Relaxed surfaces of YAl3N4 (Cm)

Miller indices refer to the conventional cell with roughly a = 11.8 Å, b = 3.3 Å, c = 5.7 Å, beta = 118.5°. A slab's termination, or an adsorbate's site, needn't be the most stable one. Unless it was free, the lattice is the bulk crystal's, which may come from another functional.

A (010) slab (21 Al, 28 N and 7 Y atoms), relaxed in r2SCAN+rVV10:
56
Lattice="5.7262 0 0 0.1127 10.4049 0 0 0 25.0978" pbc="T T F"
Y 0.169 0.075 7.262
N 4.097 6.072 7.408
N 3.884 0.619 7.854
N 5.581 3.3 7.943
Al 5.53 5.122 7.907
Al 4.186 7.761 8.028
N 5.804 8.522 8.001
Al 4.02 2.376 8.182
Y 2.859 5.235 9.025
N 1.151 0.75 9.052
Al 0.974 2.582 9.322
N 0.778 5.819 9.326
N 2.906 8.337 9.338
Al 2.943 10.366 9.259
N 2.823 3.049 9.413
Al 0.991 7.729 9.378
Y 5.781 10.385 10.734
N 3.945 5.868 10.806
Al 5.65 5.125 10.923
N 3.528 0.517 10.954
Al 3.693 2.425 11.008
N 5.637 3.064 10.952
Al 3.89 7.738 10.963
N 5.77 8.177 10.982
N 0.98 0.615 12.549
Al 0.897 2.486 12.549
N 2.777 2.969 12.549
Y 2.845 5.184 12.549
N 0.707 5.705 12.549
Al 0.906 7.638 12.549
N 2.852 8.247 12.549
Al 2.821 10.307 12.549
N 3.528 0.517 14.144
Al 3.693 2.425 14.09
N 5.637 3.064 14.146
Al 3.89 7.738 14.134
N 5.77 8.177 14.116
Al 5.65 5.125 14.174
N 3.945 5.868 14.292
Y 5.781 10.385 14.364
N 2.823 3.049 15.685
Al 0.991 7.729 15.72
Al 0.974 2.582 15.776
N 0.778 5.819 15.772
N 2.906 8.337 15.759
Al 2.943 10.366 15.839
N 1.151 0.75 16.046
Y 2.859 5.235 16.073
Al 4.02 2.376 16.916
Al 4.186 7.761 17.069
N 5.804 8.522 17.097
N 3.884 0.619 17.243
N 5.581 3.3 17.155
Al 5.53 5.122 17.191
N 4.097 6.072 17.69
Y 0.169 0.075 17.836

A (31-3) slab (21 Al, 28 N and 7 Y atoms), relaxed in r2SCAN+rVV10 with the first 24 atoms held:
56
Lattice="7.6774 0 0 0.6679 7.6903 0 0 0 25.5134" pbc="T T F"
N 3.221 2.141 10.946
Al 4.459 0.69 11.052
N 6.184 1.546 11.119
Al 4.17 3.793 11.076
Al 1.031 4.392 11.12
N 2.813 5.291 11.067
Y 8.333 7.596 11.138
N 7.399 5.697 11.272
N 5.304 4.04 12.594
Al 6.543 2.589 12.7
Al 6.254 5.693 12.724
N 4.897 7.19 12.715
Y 2.071 1.805 12.786
N 0.591 3.446 12.767
Al 3.115 6.291 12.768
N 1.805 7.596 12.92
N 7.388 5.94 14.241
Al 0.95 4.488 14.348
Al 4.531 0.5 14.416
N 6.313 1.399 14.363
Y 4.155 3.704 14.434
N 2.675 5.345 14.415
Al 0.661 7.592 14.372
N 3.221 1.806 14.568
Y 4.329 3.728 7.464
N 3.191 1.983 7.81
N 7.691 5.939 7.758
N 2.944 5.226 8.041
Al 8.219 7.655 8.023
N 6.291 1.29 8.065
Al 4.52 0.856 8.232
Al 1.247 4.69 8.188
N 1.226 0.225 9.265
Al 2.117 1.924 9.326
Y 6.253 5.655 9.406
Al 3.113 6.433 9.431
Al 6.605 2.492 9.508
N 0.728 3.355 9.468
N 5.242 3.759 9.477
N 4.78 7.328 9.542
Al 3.048 6.394 15.942
N 1.084 0.119 15.969
Al 2.028 1.76 16.024
N 0.74 3.268 15.951
N 4.744 7.221 15.992
Al 6.67 2.314 16.066
N 5.394 3.673 16.313
Y 6.357 5.683 16.327
Al 4.471 0.849 17.223
Al 1.261 4.466 17.342
N 2.959 5.112 17.346
N 6.241 1.075 17.43
Al 3.951 3.617 17.413
N 3.094 2 17.586
N 7.773 5.647 17.974
Y 0.925 7.606 18.056

A (10-1) slab (12 Al, 16 N and 4 Y atoms), relaxed in r2SCAN+rVV10 with the first 16 atoms held:
32
Lattice="3.2659 0 0 0 10.4055 0 0 0 25.0807" pbc="T T F"
N 1.633 2.015 10.513
Al 1.633 10.4 10.524
Y 1.633 5.172 10.596
N 1.633 7.382 10.574
N 0 9.818 11.327
Al 0 2.551 11.529
Al 0 7.911 11.45
N 0 4.398 11.705
N 0 2.148 13.437
Al 0 5.166 13.387
N 0 7.187 13.376
Y 0 10.344 13.459
N 1.633 4.585 14.19
Al 1.633 2.677 14.313
Al 1.633 7.723 14.392
N 1.633 9.57 14.568
Y 0 10.279 7.49
N 0 1.921 7.908
Al 0 5.299 7.898
N 0 7.115 8.009
N 1.633 4.49 8.323
Al 1.633 2.522 8.576
Al 1.633 7.777 8.732
N 1.633 9.678 8.74
N 1.633 1.873 16.048
Al 1.633 10.4 16.277
N 1.633 7.389 16.351
Y 1.633 5.017 16.543
Al 0 8.228 16.777
Al 0 2.326 16.852
N 0 10.006 17.071
N 0 3.995 17.413

A (11-1) slab (12 Al, 16 N and 4 Y atoms), relaxed in r2SCAN+rVV10 with the first 16 atoms held:
32
Lattice="6.1327 0 0 -2.6424 5.5922 0 0 0 24.8669" pbc="T T F"
Al 4.725 2.888 10.548
N 3.174 4.003 10.487
Al 0.433 5.542 10.587
N 1.436 0.813 10.674
N 4.436 1.088 11.502
Y 1.735 2.724 11.543
N -0.118 3.928 11.532
Al -2.639 5.586 11.508
N -2.089 5.368 13.324
Al 3.945 1.314 13.424
Al -0.538 4.252 13.385
N 2.305 2.178 13.511
Al 0.873 1.358 14.344
N -0.827 2.453 14.339
Y 2.605 4.089 14.38
N 0.752 5.292 14.369
N -2.09 4.974 7.618
N 2.403 2.514 7.835
Al 3.797 1.494 8.145
Al -0.573 4.207 8.068
Y 0.855 1.264 8.554
Al 2.689 4.161 8.567
N 0.937 5.253 8.672
N -0.932 2.526 8.768
N 1.409 1.011 16.212
Al 0.403 5.539 16.211
Al 4.817 2.587 16.26
N 3.171 3.53 16.525
Al 1.556 2.75 16.82
N 4.495 0.868 16.926
N 0.055 3.764 16.929
Y 3.56 5.415 17.538

A (010) slab (33 Al, 44 N and 11 Y atoms), relaxed in r2SCAN+rVV10 with the first 24 atoms held:
88
Lattice="5.7262 0 0 0.1127 10.4049 0 0 0 31.6296" pbc="T T F"
Y 0.007 -0.001 14.182
N 3.607 0.548 14.182
Al 3.751 2.454 14.182
N 5.685 3.157 14.182
Al 5.718 5.178 14.182
N 4.044 5.964 14.182
Al 3.888 7.813 14.182
N 5.8 8.195 14.182
N 1.125 0.761 15.815
Al 0.969 2.611 15.815
N 2.881 2.992 15.815
Y 2.927 5.202 15.815
N 0.801 5.751 15.815
Al 0.945 7.656 15.815
N 2.878 8.359 15.815
Al 2.911 10.38 15.815
Y 0.007 -0.001 17.448
N 3.607 0.548 17.448
Al 3.751 2.454 17.448
N 5.685 3.157 17.448
Al 5.718 5.178 17.448
N 4.044 5.964 17.448
Al 3.888 7.813 17.448
N 5.8 8.195 17.448
Y 0.297 0.213 7.27
N 4.249 6.253 7.41
N 4.033 0.763 7.908
Al 5.662 5.288 7.931
N 5.689 3.469 7.986
Al 4.312 7.92 8.089
N 0.195 8.702 8.116
Al 4.15 2.517 8.249
N 1.291 0.917 9.03
Y 2.99 5.356 8.988
Al 2.945 0.102 9.284
Al 1.091 2.731 9.361
N 0.924 5.952 9.354
Al 1.119 7.846 9.448
N 3.015 8.488 9.379
N 2.942 3.188 9.477
Y 0.042 0.066 10.65
N 4.07 6.002 10.756
Al 5.762 5.241 10.933
N 3.654 0.626 10.984
N 5.736 3.198 10.979
Al 3.988 7.858 11.004
N 0.141 8.281 11.049
Al 3.803 2.523 11.07
N 1.085 0.728 12.45
Y 2.953 5.253 12.46
Al 2.907 10.396 12.548
Al 0.98 2.592 12.579
N 2.871 3.041 12.62
N 0.821 5.778 12.568
Al 0.983 7.696 12.608
N 2.912 8.352 12.57
N 2.871 3.041 19.01
Al 0.983 7.696 19.022
Al 0.98 2.592 19.051
N 0.821 5.778 19.061
N 2.912 8.352 19.059
Al 2.907 10.396 19.082
N 1.085 0.728 19.179
Y 2.953 5.253 19.169
N 3.654 0.626 20.646
Al 3.803 2.523 20.56
Al 3.988 7.858 20.626
N 0.141 8.281 20.581
N 5.736 3.198 20.651
Al 5.762 5.241 20.696
N 4.07 6.002 20.874
Y 0.042 0.066 20.98
N 2.942 3.188 22.153
Al 1.119 7.846 22.181
Al 2.945 0.102 22.346
Al 1.091 2.731 22.269
N 0.924 5.952 22.276
N 3.015 8.488 22.251
N 1.291 0.917 22.6
Y 2.99 5.356 22.641
Al 4.15 2.517 23.381
Al 4.312 7.92 23.54
N 0.195 8.702 23.514
N 5.689 3.469 23.644
N 4.033 0.763 23.722
Al 5.662 5.288 23.699
N 4.249 6.253 24.22
Y 0.297 0.213 24.359
